Relaxed structures from a DFT study of these cases:
- (1-ethyl-1,4-cyclohexadiene)(ethylbenzene)ruthenium adsorbed on a full inhibitor layer of bis(dimethylamino)dimethylsilane (bound by SiMe2(NMe2)2 → SiC4H12N* + C2H6N*; 1.1 per nm²) on bare TiN(100)
- the reaction Ru(PhEt)(Et-chd) → Ru(PhEt)* + Et-chd* (Ru(PhEt)(Et-chd) = (1-ethyl-1,4-cyclohexadiene)(ethylbenzene)ruthenium) at a full inhibitor layer of bis(dimethylamino)dimethylsilane (bound by SiMe2(NMe2)2 → SiC4H12N* + C2H6N*; 1.1 per nm²) on bare TiN(100)
- the reaction [C2H6N]* + Ru(PhEt)(Et-chd) → [C2H6N]Ru(PhEt)* + Et-chd (Ru(PhEt)(Et-chd) = (1-ethyl-1,4-cyclohexadiene)(ethylbenzene)ruthenium) at a full inhibitor layer of bis(dimethylamino)dimethylsilane (bound by SiMe2(NMe2)2 → SiC4H12N* + C2H6N*; 1.1 per nm²) on bare TiN(100)
- (1-ethyl-1,4-cyclohexadiene)(ethylbenzene)ruthenium adsorbed on a full inhibitor layer of bis(dimethylamino)dimethylsilane (bound by SiMe2(NMe2)2 → SiC4H12N* + C2H6N*; 1.1 per nm²), less one molecule per cell, on bare TiN(100)
- the reaction Ru(PhEt)(Et-chd) → Ru(PhEt)* + Et-chd* (Ru(PhEt)(Et-chd) = (1-ethyl-1,4-cyclohexadiene)(ethylbenzene)ruthenium) at a full inhibitor layer of bis(dimethylamino)dimethylsilane (bound by SiMe2(NMe2)2 → SiC4H12N* + C2H6N*; 1.1 per nm²), less one molecule per cell, on bare TiN(100)
- the reaction [C2H6N]* + Ru(PhEt)(Et-chd) → [C2H6N]Ru(PhEt)* + Et-chd (Ru(PhEt)(Et-chd) = (1-ethyl-1,4-cyclohexadiene)(ethylbenzene)ruthenium) at a full inhibitor layer of bis(dimethylamino)dimethylsilane (bound by SiMe2(NMe2)2 → SiC4H12N* + C2H6N*; 1.1 per nm²), less one molecule per cell, on bare TiN(100)

They can include metastable forms and reference structures, such as a clean host or a free molecule. Learned potentials proposed many of the starting structures, and made any amorphous part.

A slab (C22H40N82RuSiTi80), relaxed in r2SCAN+rVV10 with the first 80 atoms held:
226
Lattice="13.3585 0 0 0 13.3585 0 0 0 27.5" pbc="T T F"
N 0 0 6
N 6.679 0 6
Ti 4.676 0.668 6
Ti 11.355 0.668 6
N 2.672 1.336 6
N 9.351 1.336 6
Ti 0.668 2.004 6
Ti 7.347 2.004 6
N 5.343 2.672 6
N 12.023 2.672 6
Ti 3.34 3.34 6
Ti 10.019 3.34 6
N 1.336 4.008 6
N 8.015 4.008 6
Ti 6.011 4.676 6
Ti 12.691 4.676 6
N 4.008 5.343 6
N 10.687 5.343 6
Ti 2.004 6.011 6
Ti 8.683 6.011 6
N 0 6.679 6
N 6.679 6.679 6
Ti 4.676 7.347 6
Ti 11.355 7.347 6
N 2.672 8.015 6
N 9.351 8.015 6
Ti 0.668 8.683 6
Ti 7.347 8.683 6
N 5.343 9.351 6
N 12.023 9.351 6
Ti 3.34 10.019 6
Ti 10.019 10.019 6
N 1.336 10.687 6
N 8.015 10.687 6
Ti 6.011 11.355 6
Ti 12.691 11.355 6
N 4.008 12.023 6
N 10.687 12.023 6
Ti 2.004 12.691 6
Ti 8.683 12.691 6
Ti 0 0 8.112
Ti 6.679 0 8.112
N 4.676 0.668 8.112
N 11.355 0.668 8.112
Ti 2.672 1.336 8.112
Ti 9.351 1.336 8.112
N 0.668 2.004 8.112
N 7.347 2.004 8.112
Ti 5.343 2.672 8.112
Ti 12.023 2.672 8.112
N 3.34 3.34 8.112
N 10.019 3.34 8.112
Ti 1.336 4.008 8.112
Ti 8.015 4.008 8.112
N 6.011 4.676 8.112
N 12.691 4.676 8.112
Ti 4.008 5.343 8.112
Ti 10.687 5.343 8.112
N 2.004 6.011 8.112
N 8.683 6.011 8.112
Ti 0 6.679 8.112
Ti 6.679 6.679 8.112
N 4.676 7.347 8.112
N 11.355 7.347 8.112
Ti 2.672 8.015 8.112
Ti 9.351 8.015 8.112
N 0.668 8.683 8.112
N 7.347 8.683 8.112
Ti 5.343 9.351 8.112
Ti 12.023 9.351 8.112
N 3.34 10.019 8.112
N 10.019 10.019 8.112
Ti 1.336 10.687 8.112
Ti 8.015 10.687 8.112
N 6.011 11.355 8.112
N 12.691 11.355 8.112
Ti 4.008 12.023 8.112
Ti 10.687 12.023 8.112
N 2.004 12.691 8.112
N 8.683 12.691 8.112
N 13.357 0 10.238
Ti 4.696 0.662 10.213
Ti 11.351 0.659 10.201
N 2.676 1.331 10.243
N 9.353 1.338 10.235
Ti 0.665 2.01 10.22
Ti 7.335 1.987 10.236
N 5.346 2.668 10.235
Ti 3.351 3.326 10.213
Ti 10.028 3.345 10.212
N 8.018 4.009 10.238
Ti 6.007 4.672 10.228
N 4.006 5.352 10.237
Ti 1.999 6.01 10.214
Ti 8.684 6.026 10.208
N 6.679 6.68 10.239
Ti 11.359 7.338 10.221
Ti 4.686 7.374 10.209
N 2.671 8.016 10.234
N 9.342 8.02 10.244
Ti 0.665 8.691 10.206
Ti 7.311 8.696 10.228
N 12.021 9.35 10.232
Ti 3.374 10.014 10.223
Ti 10.017 10.013 10.222
N 1.34 10.685 10.234
N 8.013 10.684 10.24
Ti 6.004 11.351 10.243
Ti 12.685 11.357 10.212
N 4.009 12.025 10.237
N 10.68 12.021 10.236
Ti 2.009 12.688 10.23
Ti 8.661 12.693 10.239
N 6.677 13.35 10.243
N 12.022 2.672 10.258
N 1.338 4.009 10.255
Ti 12.688 4.682 10.251
N 10.686 5.343 10.264
N 0.003 6.682 10.264
N 5.344 9.354 10.263
Ti 2.588 1.357 12.227
Ti 9.367 1.353 12.224
Ti 5.365 2.767 12.236
Ti 8.027 4.009 12.222
N 12.696 4.678 12.22
Ti 3.994 5.351 12.22
Ti 6.673 6.671 12.23
Ti 2.673 8.022 12.224
Ti 9.356 8.018 12.244
Ti 12.02 9.364 12.222
Ti 1.31 10.692 12.218
Ti 8.011 10.664 12.23
Ti 3.968 11.938 12.234
Ti 10.678 12.022 12.232
Ti 13.35 13.342 12.227
Ti 12.022 2.642 12.299
Ti 1.374 4.017 12.287
Ti 10.662 5.337 12.314
Ti 0.008 6.712 12.312
N 4.666 7.327 12.331
N 11.348 7.37 12.336
Ti 6.807 13.339 12.316
N 11.359 0.671 12.394
N 0.674 1.986 12.371
N 7.351 2.013 12.376
N 3.336 3.342 12.393
N 10.004 3.332 12.361
N 6.013 4.686 12.407
N 2.022 6.028 12.357
N 8.692 6.009 12.38
N 0.662 8.685 12.394
N 7.344 8.677 12.389
N 3.324 10.024 12.351
N 10.018 10.013 12.372
N 6.009 11.357 12.351
N 12.683 11.354 12.388
N 1.998 12.69 12.391
N 8.707 12.68 12.406
Ti 5.336 9.334 12.55
N 4.659 0.677 12.701
Ru 12.741 4.673 14.171
Si 4.934 0.572 14.406
H 10.355 7.301 14.482
N 5.104 9.226 14.534
H 3 9.242 14.603
N 6.627 0.034 14.653
H 5.313 3.057 14.831
H 11.621 9.165 14.813
H 10.001 11.117 14.845
H 3.895 11.662 14.828
H 7.47 1.966 14.858
H 6.119 11.341 14.858
H 7.8 6.633 14.985
H 7.155 9.051 14.982
H 7.842 11.721 15.038
H 8.599 0.62 15.075
C 3.859 8.822 15.137
H 3.752 7.717 15.154
C 3.816 12.679 15.238
H 2.769 12.984 15.169
C 7.576 0.966 15.272
C 4.741 2.227 15.267
H 3.691 2.526 15.251
C 9.715 7.529 15.336
H 11.638 11.591 15.336
C 6.824 12.067 15.257
H 11.159 1.628 15.375
H 0.214 2.068 15.443
H 2.047 3.77 15.382
C 6.176 8.849 15.422
H 9.016 5.519 15.476
C 1.031 4.072 15.606
C 10.768 10.991 15.616
H 9.991 2.909 15.654
C 13.352 3.108 15.656
H 1.517 6.183 15.707
C 8.652 6.535 15.679
H 6.133 7.774 15.667
C 11.152 9.516 15.742
C 0.734 5.441 15.804
C 12.012 3.492 15.95
C 10.917 2.467 16.038
C 12.765 5.834 16.109
C 10.01 8.6 16.081
C 11.746 4.861 16.206
H 3.784 9.155 16.185
H 5.057 2.147 16.313
H 12.523 6.878 16.256
H 4.082 12.591 16.297
H 7.442 1.006 16.362
H 6.113 9.378 16.39
H 6.718 12.111 16.35
H 10.739 5.171 16.45
H 11.92 9.423 16.523
H 10.373 11.389 16.554
C 8.172 6.673 17.085
H 8.606 9.77 17.204
C 9.26 8.895 17.35
H 9.91 1.215 17.504
C 10.707 1.961 17.466
H 7.555 5.874 17.486
C 8.443 7.738 17.835
H 11.62 1.503 17.854
H 10.437 2.782 18.134
H 9.969 9.213 18.127
H 8.054 7.8 18.847

A slab (C22H40N82RuSiTi80), relaxed in r2SCAN+rVV10 with the first 80 atoms held:
226
Lattice="13.3585 0 0 0 13.3585 0 0 0 27.5" pbc="T T F"
N 0 0 6
N 6.679 0 6
Ti 4.676 0.668 6
Ti 11.355 0.668 6
N 2.672 1.336 6
N 9.351 1.336 6
Ti 0.668 2.004 6
Ti 7.347 2.004 6
N 5.343 2.672 6
N 12.023 2.672 6
Ti 3.34 3.34 6
Ti 10.019 3.34 6
N 1.336 4.008 6
N 8.015 4.008 6
Ti 6.011 4.676 6
Ti 12.691 4.676 6
N 4.008 5.343 6
N 10.687 5.343 6
Ti 2.004 6.011 6
Ti 8.683 6.011 6
N 0 6.679 6
N 6.679 6.679 6
Ti 4.676 7.347 6
Ti 11.355 7.347 6
N 2.672 8.015 6
N 9.351 8.015 6
Ti 0.668 8.683 6
Ti 7.347 8.683 6
N 5.343 9.351 6
N 12.023 9.351 6
Ti 3.34 10.019 6
Ti 10.019 10.019 6
N 1.336 10.687 6
N 8.015 10.687 6
Ti 6.011 11.355 6
Ti 12.691 11.355 6
N 4.008 12.023 6
N 10.687 12.023 6
Ti 2.004 12.691 6
Ti 8.683 12.691 6
Ti 0 0 8.112
Ti 6.679 0 8.112
N 4.676 0.668 8.112
N 11.355 0.668 8.112
Ti 2.672 1.336 8.112
Ti 9.351 1.336 8.112
N 0.668 2.004 8.112
N 7.347 2.004 8.112
Ti 5.343 2.672 8.112
Ti 12.023 2.672 8.112
N 3.34 3.34 8.112
N 10.019 3.34 8.112
Ti 1.336 4.008 8.112
Ti 8.015 4.008 8.112
N 6.011 4.676 8.112
N 12.691 4.676 8.112
Ti 4.008 5.343 8.112
Ti 10.687 5.343 8.112
N 2.004 6.011 8.112
N 8.683 6.011 8.112
Ti 0 6.679 8.112
Ti 6.679 6.679 8.112
N 4.676 7.347 8.112
N 11.355 7.347 8.112
Ti 2.672 8.015 8.112
Ti 9.351 8.015 8.112
N 0.668 8.683 8.112
N 7.347 8.683 8.112
Ti 5.343 9.351 8.112
Ti 12.023 9.351 8.112
N 3.34 10.019 8.112
N 10.019 10.019 8.112
Ti 1.336 10.687 8.112
Ti 8.015 10.687 8.112
N 6.011 11.355 8.112
N 12.691 11.355 8.112
Ti 4.008 12.023 8.112
Ti 10.687 12.023 8.112
N 2.004 12.691 8.112
N 8.683 12.691 8.112
N 13.357 -0.001 10.237
Ti 4.696 0.662 10.213
Ti 11.351 0.659 10.201
N 2.676 1.33 10.242
N 9.353 1.338 10.235
Ti 0.666 2.01 10.219
Ti 7.335 1.988 10.235
N 5.346 2.668 10.235
Ti 3.352 3.325 10.213
Ti 10.029 3.346 10.212
N 8.018 4.009 10.238
Ti 6.008 4.671 10.228
N 4.007 5.352 10.237
Ti 1.999 6.01 10.214
Ti 8.684 6.027 10.208
N 6.679 6.68 10.239
Ti 11.359 7.339 10.221
Ti 4.686 7.374 10.209
N 2.671 8.016 10.234
N 9.343 8.02 10.244
Ti 0.666 8.692 10.206
Ti 7.312 8.696 10.228
N 12.021 9.35 10.232
Ti 3.374 10.015 10.222
Ti 10.018 10.013 10.222
N 1.341 10.685 10.234
N 8.013 10.684 10.24
Ti 6.004 11.352 10.243
Ti 12.685 11.356 10.211
N 4.01 12.025 10.237
N 10.68 12.021 10.235
Ti 2.01 12.688 10.229
Ti 8.662 12.694 10.238
N 6.678 13.35 10.243
N 12.023 2.672 10.258
N 1.338 4.009 10.255
Ti 12.688 4.683 10.251
N 10.687 5.344 10.265
N 0.003 6.682 10.264
N 5.345 9.354 10.263
Ti 2.588 1.357 12.227
Ti 9.367 1.353 12.223
Ti 5.364 2.767 12.236
Ti 8.027 4.009 12.222
N 12.697 4.678 12.221
Ti 3.995 5.351 12.22
Ti 6.673 6.672 12.231
Ti 2.673 8.021 12.225
Ti 9.357 8.018 12.244
Ti 12.021 9.365 12.223
Ti 1.312 10.691 12.217
Ti 8.011 10.664 12.231
Ti 3.969 11.939 12.234
Ti 10.678 12.022 12.232
Ti 13.351 13.341 12.226
Ti 12.022 2.643 12.299
Ti 1.375 4.017 12.285
Ti 10.664 5.337 12.318
Ti 0.008 6.713 12.31
N 4.667 7.327 12.331
N 11.348 7.37 12.336
N 3.324 10.024 12.349
Ti 6.806 13.34 12.316
N 11.359 0.671 12.393
N 0.674 1.985 12.369
N 7.351 2.013 12.376
N 3.336 3.342 12.393
N 10.004 3.331 12.36
N 6.013 4.685 12.407
N 2.022 6.028 12.357
N 8.692 6.01 12.381
N 0.662 8.685 12.394
N 7.343 8.677 12.39
N 10.019 10.013 12.373
N 6.01 11.358 12.351
N 12.684 11.354 12.388
N 1.998 12.69 12.39
N 8.706 12.681 12.404
Ti 5.336 9.334 12.548
N 4.659 0.676 12.702
Ru 12.738 4.665 14.172
Si 4.929 0.561 14.407
H 10.409 7.345 14.501
N 5.1 9.226 14.533
H 2.995 9.249 14.599
N 6.626 0.035 14.654
H 11.683 9.216 14.825
H 10.054 11.165 14.831
H 3.905 11.638 14.812
H 7.452 1.975 14.859
H 5.269 3.047 14.852
H 6.137 11.338 14.855
H 7.853 6.704 14.982
H 7.148 9.054 14.992
H 7.856 11.735 15.045
H 8.594 0.637 15.072
H 3.74 7.717 15.141
C 3.851 8.823 15.131
C 3.82 12.652 15.227
H 2.772 12.954 15.162
C 7.568 0.975 15.272
H 11.311 1.536 15.305
C 4.712 2.205 15.282
H 3.656 2.486 15.266
C 9.767 7.586 15.349
H 11.69 11.65 15.319
C 6.833 12.07 15.258
H 0.354 2.094 15.404
H 2.094 3.894 15.377
C 6.167 8.842 15.423
H 9.045 5.583 15.505
H 10.085 2.745 15.647
C 0.077 3.118 15.635
C 1.062 4.137 15.601
C 10.822 11.049 15.603
H 1.429 6.27 15.729
C 8.691 6.606 15.691
H 6.127 7.764 15.655
C 11.204 9.576 15.745
C 0.69 5.484 15.814
C 12.077 3.422 15.934
C 11.038 2.338 16.001
C 12.7 5.8 16.119
C 10.057 8.666 16.083
C 11.735 4.77 16.208
H 3.775 9.149 16.181
H 5.026 2.121 16.327
H 12.4 6.827 16.276
H 4.088 12.559 16.285
H 7.437 1.012 16.362
H 6.096 9.359 16.397
H 6.72 12.112 16.351
H 10.713 5.02 16.456
H 11.967 9.489 16.532
H 10.424 11.456 16.536
C 8.19 6.768 17.087
H 8.646 9.862 17.166
C 9.29 8.985 17.336
H 10.115 0.984 17.43
C 10.875 1.769 17.411
H 7.563 5.979 17.491
H 11.814 1.339 17.767
C 8.458 7.841 17.826
H 10.577 2.548 18.115
H 9.989 9.309 18.119
H 8.052 7.921 18.83

A slab (C14H28N82RuSiTi80), relaxed in r2SCAN+rVV10 with the first 80 atoms held:
206
Lattice="13.3585 0 0 0 13.3585 0 0 0 27.5" pbc="T T F"
N 0 0 6
N 6.679 0 6
Ti 4.676 0.668 6
Ti 11.355 0.668 6
N 2.672 1.336 6
N 9.351 1.336 6
Ti 0.668 2.004 6
Ti 7.347 2.004 6
N 5.343 2.672 6
N 12.023 2.672 6
Ti 3.34 3.34 6
Ti 10.019 3.34 6
N 1.336 4.008 6
N 8.015 4.008 6
Ti 6.011 4.676 6
Ti 12.691 4.676 6
N 4.008 5.343 6
N 10.687 5.343 6
Ti 2.004 6.011 6
Ti 8.683 6.011 6
N 0 6.679 6
N 6.679 6.679 6
Ti 4.676 7.347 6
Ti 11.355 7.347 6
N 2.672 8.015 6
N 9.351 8.015 6
Ti 0.668 8.683 6
Ti 7.347 8.683 6
N 5.343 9.351 6
N 12.023 9.351 6
Ti 3.34 10.019 6
Ti 10.019 10.019 6
N 1.336 10.687 6
N 8.015 10.687 6
Ti 6.011 11.355 6
Ti 12.691 11.355 6
N 4.008 12.023 6
N 10.687 12.023 6
Ti 2.004 12.691 6
Ti 8.683 12.691 6
Ti 0 0 8.112
Ti 6.679 0 8.112
N 4.676 0.668 8.112
N 11.355 0.668 8.112
Ti 2.672 1.336 8.112
Ti 9.351 1.336 8.112
N 0.668 2.004 8.112
N 7.347 2.004 8.112
Ti 5.343 2.672 8.112
Ti 12.023 2.672 8.112
N 3.34 3.34 8.112
N 10.019 3.34 8.112
Ti 1.336 4.008 8.112
Ti 8.015 4.008 8.112
N 6.011 4.676 8.112
N 12.691 4.676 8.112
Ti 4.008 5.343 8.112
Ti 10.687 5.343 8.112
N 2.004 6.011 8.112
N 8.683 6.011 8.112
Ti 0 6.679 8.112
Ti 6.679 6.679 8.112
N 4.676 7.347 8.112
N 11.355 7.347 8.112
Ti 2.672 8.015 8.112
Ti 9.351 8.015 8.112
N 0.668 8.683 8.112
N 7.347 8.683 8.112
Ti 5.343 9.351 8.112
Ti 12.023 9.351 8.112
N 3.34 10.019 8.112
N 10.019 10.019 8.112
Ti 1.336 10.687 8.112
Ti 8.015 10.687 8.112
N 6.011 11.355 8.112
N 12.691 11.355 8.112
Ti 4.008 12.023 8.112
Ti 10.687 12.023 8.112
N 2.004 12.691 8.112
N 8.683 12.691 8.112
Ti 4.691 0.669 10.212
Ti 11.359 0.665 10.213
N 2.677 1.33 10.242
N 9.354 1.337 10.23
Ti 0.67 2 10.224
Ti 7.334 1.986 10.226
N 5.341 2.666 10.221
N 12.025 2.672 10.236
Ti 3.342 3.325 10.221
Ti 10.023 3.336 10.21
N 1.335 4.007 10.235
N 8.019 4.011 10.23
Ti 6.003 4.662 10.217
Ti 12.691 4.678 10.212
N 4.005 5.349 10.227
N 10.688 5.343 10.229
Ti 2.003 6.011 10.211
Ti 8.69 6.038 10.209
N 0.001 6.68 10.235
Ti 4.695 7.372 10.202
Ti 11.354 7.35 10.216
N 2.672 8.016 10.231
Ti 0.664 8.686 10.217
N 12.019 9.354 10.24
Ti 3.367 10.017 10.223
Ti 10.004 10.005 10.23
N 1.341 10.684 10.243
Ti 12.688 11.356 10.215
N 10.682 12.019 10.24
Ti 2.008 12.692 10.232
Ti 8.666 12.701 10.238
N 13.357 13.356 10.237
N 6.683 6.678 10.252
N 9.345 8.022 10.265
Ti 7.323 8.695 10.258
N 5.343 9.355 10.269
N 8.014 10.69 10.27
Ti 6.012 11.346 10.262
N 4.014 12.025 10.255
N 6.675 13.352 10.253
Ti 2.582 1.359 12.233
Ti 9.381 1.36 12.22
Ti 12.037 2.671 12.23
Ti 5.355 2.785 12.228
Ti 1.336 4.026 12.225
Ti 8.038 4.003 12.208
Ti 3.978 5.349 12.207
Ti 10.693 5.324 12.213
Ti 0.002 6.677 12.226
Ti 2.652 8.017 12.216
Ti 12.025 9.36 12.233
Ti 1.309 10.686 12.23
Ti 3.981 11.931 12.246
Ti 10.686 12.025 12.245
Ti 13.346 13.343 12.231
Ti 6.805 0.018 12.33
N 7.357 2.027 12.339
N 8.7 5.987 12.337
Ti 6.68 6.615 12.281
N 4.658 7.32 12.283
Ti 9.403 8.004 12.341
N 7.344 8.675 12.274
Ti 8.026 10.702 12.306
N 11.364 0.673 12.384
N 0.665 2.004 12.398
N 3.325 3.344 12.37
N 10.031 3.342 12.386
N 6.013 4.687 12.404
N 12.694 4.677 12.385
N 2 6.017 12.386
N 11.365 7.342 12.366
N 0.664 8.683 12.39
N 3.328 10.015 12.373
N 10.03 10.022 12.353
N 5.994 11.371 12.394
N 12.69 11.353 12.385
N 2.003 12.688 12.4
N 8.705 12.697 12.411
Ti 5.357 9.26 12.56
N 4.651 0.696 12.725
Ru 7.286 8.622 14.268
Si 4.977 0.874 14.415
H 9.86 6.974 14.376
H 5.445 3.441 14.539
N 5.149 8.86 14.6
N 6.683 0.374 14.663
H 4.957 6.758 14.715
H 7.445 2.356 14.783
H 6.519 11.63 14.828
H 10.183 12.247 14.771
C 9.304 7.78 14.856
H 4.908 10.916 14.906
H 8.639 1.068 14.997
C 4.874 2.651 15.044
H 3.438 7.657 14.978
H 3.832 2.974 15.063
H 11.657 11.308 15.07
H 3.401 12.363 15.073
C 7.607 1.374 15.216
C 4.531 7.66 15.153
H 11.207 8.862 15.275
H 8.049 12.299 15.32
C 6.972 12.469 15.343
C 10.127 8.869 15.407
H 3.542 9.932 15.428
C 4.641 9.977 15.376
C 10.878 11.905 15.55
C 3.779 13.291 15.504
H 2.905 0.572 15.669
C 8.194 7.292 15.675
H 7.943 6.24 15.759
C 9.464 9.854 16.05
H 11.35 12.792 15.98
H 5.248 2.639 16.075
H 4.671 7.615 16.242
C 8.026 9.627 16.232
H 7.511 1.438 16.308
C 7.546 8.295 16.415
H 5.025 9.983 16.408
H 6.649 12.482 16.393
H 4.207 13.059 16.484
C 10.125 11.089 16.604
H 7.452 10.417 16.703
H 6.676 8.078 17.022
H 9.371 11.72 17.085
H 10.829 10.81 17.397
